Relaxed crystal structures

Bi2Te2Se (R-3m), relaxed in vdW-DF-cx:
{"group": "R-3m", "cell": {"a": 4.295, "c": 30.07}, "sites": [["Bi", "6c", 0, 0, 0.3944], ["Te", "6c", 0, 0, 0.2131], ["Se", "3a", 0, 0, 0]]}

Sr3Bi2Te2S4 (R-3m), relaxed in vdW-DF-cx:
{"group": "R-3m", "cell": {"a": 4.244, "c": 60.971}, "sites": [["Sr", "3a", 0, 0, 0], ["Sr", "6c", 0, 0, 0.2768], ["Bi", "6c", 0, 0, 0.4467], ["Te", "6c", 0, 0, 0.1906], ["S", "6c", 0, 0, 0.0842], ["S", "6c", 0, 0, 0.3616]]}

Sr2Bi2Te5 (P-3m1), relaxed in vdW-DF-cx:
{"group": "P-3m1", "cell": {"a": 4.52, "c": 17.857}, "sites": [["Sr", "2d", "1/3", "2/3", 0.1107], ["Bi", "2c", 0, 0, 0.3343], ["Te", "1a", 0, 0, 0], ["Te", "2d", "1/3", "2/3", 0.4265], ["Te", "2d", "1/3", "2/3", 0.7776]]}

Ba3Bi2Te2S4 (R-3m), relaxed in vdW-DF-cx:
{"group": "R-3m", "cell": {"a": 4.387, "c": 62.317}, "sites": [["Ba", "3a", 0, 0, 0], ["Ba", "6c", 0, 0, 0.2733], ["Bi", "6c", 0, 0, 0.4498], ["Te", "6c", 0, 0, 0.1891], ["S", "6c", 0, 0, 0.0891], ["S", "6c", 0, 0, 0.3633]]}

Bi2MgTe4 (R-3m), relaxed in vdW-DF-cx:
{"group": "R-3m", "cell": {"a": 4.345, "c": 40.878}, "sites": [["Bi", "6c", 0, 0, 0.4241], ["Mg", "3a", 0, 0, 0], ["Te", "6c", 0, 0, 0.1331], ["Te", "6c", 0, 0, 0.2938]]}

Bi2Sn2Te5 (P-3m1), relaxed in vdW-DF-cx:
{"group": "P-3m1", "cell": {"a": 4.42, "c": 17.453}, "sites": [["Bi", "2c", 0, 0, 0.3276], ["Sn", "2d", "1/3", "2/3", 0.1065], ["Te", "1a", 0, 0, 0], ["Te", "2d", "1/3", "2/3", 0.4257], ["Te", "2d", "1/3", "2/3", 0.7888]]}

Ca3Bi2Te6 (R-3m), relaxed in vdW-DF-cx:
{"group": "R-3m", "cell": {"a": 4.429, "c": 63.566}, "sites": [["Ca", "3a", 0, 0, 0], ["Ca", "6c", 0, 0, 0.2757], ["Bi", "6c", 0, 0, 0.4521], ["Te", "6c", 0, 0, 0.188], ["Te", "6c", 0, 0, 0.0866], ["Te", "6c", 0, 0, 0.3622]]}
